Relaxed structures: Al0.125Ga0.875As/Al0.4375Ga0.5625As on GaAs(001)

Each layer is strained to the substrate's lattice, and an alloy is one quasirandom cell.

A superlattice of the two layers (Al14As48Ga34), relaxed in r2SCAN:
96
Lattice="7.9917 0 0 0 7.9917 0 0 0 33.948" pbc="T T T"
Al 7.989 -0.001 0.701
Ga 3.997 3.997 0.703
Ga 7.991 3.997 0.7
Ga 3.997 7.991 0.705
As 1.995 0 2.115
As 5.996 0 2.118
As 1.998 3.996 2.117
As 5.994 3.995 2.119
Ga 1.999 1.998 3.534
Al 5.992 1.996 3.531
Ga 1.999 5.994 3.532
Ga 5.993 5.993 3.531
As 3.997 1.999 4.945
As 7.989 1.998 4.944
As 0 5.994 4.945
As 3.996 5.993 4.946
Ga 0.002 0 6.36
Ga 3.994 0 6.361
Ga 0.001 3.996 6.36
Ga 3.994 3.996 6.36
As 5.994 0 7.773
As 1.999 3.997 7.773
As 5.993 3.996 7.772
As 1.998 7.991 7.775
Ga 1.998 2 9.187
Ga 5.994 2 9.186
Ga 1.998 5.992 9.186
Ga 5.994 5.992 9.186
As 0 1.996 10.602
As 3.996 1.998 10.601
As 0.001 5.995 10.6
As 3.995 5.994 10.599
Ga 0 3.997 12.011
Ga 3.996 3.998 12.013
Ga 3.995 7.99 12.015
Al 7.99 7.99 12.013
As 1.996 0 13.426
As 5.994 0.002 13.426
As 1.999 3.996 13.427
As 5.993 3.993 13.427
Ga 2.001 1.998 14.845
Al 5.993 1.997 14.841
Ga 2 5.994 14.842
Ga 5.992 5.993 14.838
As 3.999 1.999 16.258
As 7.989 1.998 16.256
As 3.997 5.993 16.257
As 7.99 5.994 16.255
Al 0.002 3.997 17.665
Ga 3.995 3.997 17.674
Al 0.002 7.991 17.666
Ga 3.995 7.991 17.675
As 1.995 0.001 19.086
As 5.997 0 19.084
As 1.996 3.995 19.084
As 5.997 3.996 19.082
Al 2 2 20.499
Ga 5.991 1.999 20.503
Ga 2 5.992 20.499
Ga 5.991 5.992 20.5
As 0.002 1.996 21.913
As 3.994 1.998 21.915
As 0 5.996 21.914
As 3.996 5.994 21.915
Ga 3.999 -0.001 23.33
Al 7.991 0 23.329
Ga 3.998 3.997 23.329
Ga 7.99 3.997 23.327
As 1.996 0.001 24.744
As 5.996 0.001 24.746
As 1.999 3.995 24.746
As 5.993 3.993 24.747
Al 1.999 1.997 26.159
Al 5.993 1.996 26.164
Al 1.997 5.995 26.154
Ga 5.991 5.993 26.16
As 0.001 1.998 27.575
As 3.995 1.999 27.574
As 0.002 5.994 27.574
As 3.993 5.993 27.574
Al 0 3.997 28.987
Ga 3.998 3.998 28.994
Al 0 7.99 28.987
Ga 3.997 7.99 28.994
As 1.995 0.002 30.406
As 5.997 0 30.406
As 1.996 3.995 30.404
As 5.996 3.996 30.405
Al 2 2 31.82
Ga 5.991 1.999 31.824
Ga 2 5.992 31.819
Ga 5.991 5.992 31.821
As 0.003 1.996 33.234
As 3.994 1.998 33.237
As 0.001 5.996 33.234
As 3.995 5.994 33.236
